Relaxed crystal structures

Ag2TaNbO6 (P4/mmm), relaxed in HSE06:
{"group": "P4/mmm", "cell": {"a": 3.954, "c": 7.908}, "sites": [["Ag", "2g", 0, 0, 0.2512], ["Ta", "1c", 0.5, 0.5, 0], ["Nb", "1d", 0.5, 0.5, 0.5], ["O", "2e", 0, 0.5, 0.5], ["O", "2f", 0, 0.5, 0], ["O", "2h", 0.5, 0.5, 0.2505]]}

NaAg7Ta4Nb4O24 (I4mm), relaxed in HSE06:
{"group": "I4mm", "cell": {"a": 7.903, "c": 15.805}, "sites": [["Na", "2a", 0, 0, 0], ["Ag", "2a", 0, 0, 0.2484], ["Ag", "2a", 0, 0, 0.4994], ["Ag", "2a", 0, 0, 0.7475], ["Ag", "4b", 0, 0.5, 0.2478], ["Ag", "4b", 0, 0.5, 0.4992], ["Ta", "8c", 0.2496, 0.2496, 0.8737], ["Nb", "8c", 0.2496, 0.2496, 0.1234], ["O", "8c", 0.246, 0.246, 0.9989], ["O", "8c", 0.2499, 0.2499, 0.7484], ["O", "8d", 0.248, 0, 0.1234], ["O", "8d", 0.2484, 0, 0.8739], ["O", "8d", 0.2502, 0, 0.3746], ["O", "8d", 0.2504, 0, 0.6225]]}

Ag7AuTa4Nb4O24 (I4mm), relaxed in HSE06:
{"group": "I4mm", "cell": {"a": 7.879, "c": 16.06}, "sites": [["Ag", "2a", 0, 0, 0], ["Ag", "2a", 0, 0, 0.2486], ["Ag", "2a", 0, 0, 0.4997], ["Ag", "4b", 0, 0.5, 0], ["Ag", "4b", 0, 0.5, 0.2482], ["Au", "2a", 0, 0, 0.7495], ["Ta", "8c", 0.2499, 0.2499, 0.374], ["Nb", "8c", 0.2498, 0.2498, 0.1234], ["O", "8c", 0.2477, 0.2477, 0.2575], ["O", "8c", 0.2494, 0.2494, 0.0078], ["O", "8d", 0.25, 0, 0.1327], ["O", "8d", 0.2496, 0, 0.3849], ["O", "8d", 0.2507, 0, 0.6329], ["O", "8d", 0.2513, 0, 0.8843]]}

Ag8Ta3Nb4AsO24 (I4/mmm), relaxed in HSE06:
{"group": "I4/mmm", "cell": {"a": 7.844, "c": 15.674}, "sites": [["Ag", "16m", 0.2435, 0.2435, 0.3773], ["Ta", "2a", 0, 0, 0], ["Ta", "4c", 0, 0.5, 0], ["Nb", "4d", 0, 0.5, 0.25], ["Nb", "4e", 0, 0, 0.2519], ["As", "2b", 0, 0, 0.5], ["O", "4e", 0, 0, 0.1277], ["O", "4e", 0, 0, 0.3844], ["O", "8g", 0, 0.5, 0.1249], ["O", "8i", 0.2498, 0, 0], ["O", "8j", 0.2591, 0.5, 0], ["O", "16n", 0, 0.2496, 0.2532]]}

RbAg7Ta4Nb4O24 (I4mm), relaxed in HSE06:
{"group": "I4mm", "cell": {"a": 7.89, "c": 16.133}, "sites": [["Rb", "2a", 0, 0, 0], ["Ag", "2a", 0, 0, 0.245], ["Ag", "2a", 0, 0, 0.4947], ["Ag", "2a", 0, 0, 0.7496], ["Ag", "4b", 0, 0.5, 0.2475], ["Ag", "4b", 0, 0.5, 0.4948], ["Ta", "8c", 0.2485, 0.2485, 0.622], ["Nb", "8c", 0.2487, 0.2487, 0.37], ["O", "8c", 0.2449, 0.2449, 0.506], ["O", "8c", 0.2465, 0.2465, 0.2555], ["O", "8d", 0.2495, 0, 0.3804], ["O", "8d", 0.2492, 0, 0.6351], ["O", "8d", 0.2512, 0, 0.1303], ["O", "8d", 0.2525, 0, 0.8789]]}

KAg7Ta4Nb4O24 (I4mm), relaxed in HSE06:
{"group": "I4mm", "cell": {"a": 7.886, "c": 16.063}, "sites": [["K", "2a", 0, 0, 0], ["Ag", "2a", 0, 0, 0.2472], ["Ag", "2a", 0, 0, 0.4956], ["Ag", "2a", 0, 0, 0.7495], ["Ag", "4b", 0, 0.5, 0.2484], ["Ag", "4b", 0, 0.5, 0.4962], ["Ta", "8c", 0.2492, 0.2492, 0.6226], ["Nb", "8c", 0.2495, 0.2495, 0.3715], ["O", "8c", 0.2477, 0.2477, 0.5059], ["O", "8c", 0.2486, 0.2486, 0.2559], ["O", "8d", 0.2493, 0, 0.1308], ["O", "8d", 0.25, 0, 0.3809], ["O", "8d", 0.2502, 0, 0.6338], ["O", "8d", 0.2505, 0, 0.8809]]}

Ag7CuTa4Nb4O24 (I4mm), relaxed in HSE06:
{"group": "I4mm", "cell": {"a": 7.898, "c": 16.003}, "sites": [["Ag", "2a", 0, 0, 0], ["Ag", "2a", 0, 0, 0.2397], ["Ag", "2a", 0, 0, 0.4951], ["Ag", "4b", 0, 0.5, 0.2409], ["Ag", "4b", 0, 0.5, 0.4944], ["Cu", "2a", 0, 0, 0.8189], ["Ta", "8c", 0.249, 0.249, 0.619], ["Nb", "8c", 0.2475, 0.2475, 0.3683], ["O", "8c", 0.2441, 0.2441, 0.9839], ["O", "8c", 0.2464, 0.2464, 0.2354], ["O", "8d", 0.2459, 0, 0.3621], ["O", "8d", 0.2504, 0, 0.6068], ["O", "8d", 0.251, 0, 0.1092], ["O", "8d", 0.2583, 0, 0.8559]]}

Ag8Ta3Nb4SbO24 (I4/mmm), relaxed in HSE06:
{"group": "I4/mmm", "cell": {"a": 7.898, "c": 15.794}, "sites": [["Ag", "16m", 0.2495, 0.2495, 0.1259], ["Ta", "2a", 0, 0, 0], ["Ta", "4c", 0, 0.5, 0], ["Nb", "4d", 0, 0.5, 0.25], ["Nb", "4e", 0, 0, 0.2505], ["Sb", "2b", 0, 0, 0.5], ["O", "4e", 0, 0, 0.1258], ["O", "4e", 0, 0, 0.3757], ["O", "8g", 0, 0.5, 0.1253], ["O", "8i", 0.2498, 0, 0], ["O", "8j", 0.2503, 0.5, 0], ["O", "16n", 0, 0.2499, 0.25]]}

LiAg7Ta4Nb4O24 (I4mm), relaxed in HSE06:
{"group": "I4mm", "cell": {"a": 7.865, "c": 16.096}, "sites": [["Li", "2a", 0, 0, 0], ["Ag", "2a", 0, 0, 0.1891], ["Ag", "2a", 0, 0, 0.4313], ["Ag", "2a", 0, 0, 0.6855], ["Ag", "4b", 0, 0.5, 0.184], ["Ag", "4b", 0, 0.5, 0.432], ["Ta", "8c", 0.2494, 0.2494, 0.8091], ["Nb", "8c", 0.2494, 0.2494, 0.5583], ["O", "8c", 0.2441, 0.2441, 0.4243], ["O", "8c", 0.248, 0.248, 0.173], ["O", "8d", 0.2408, 0, 0.0441], ["O", "8d", 0.2502, 0, 0.7975], ["O", "8d", 0.251, 0, 0.2965], ["O", "8d", 0.2548, 0, 0.5502]]}
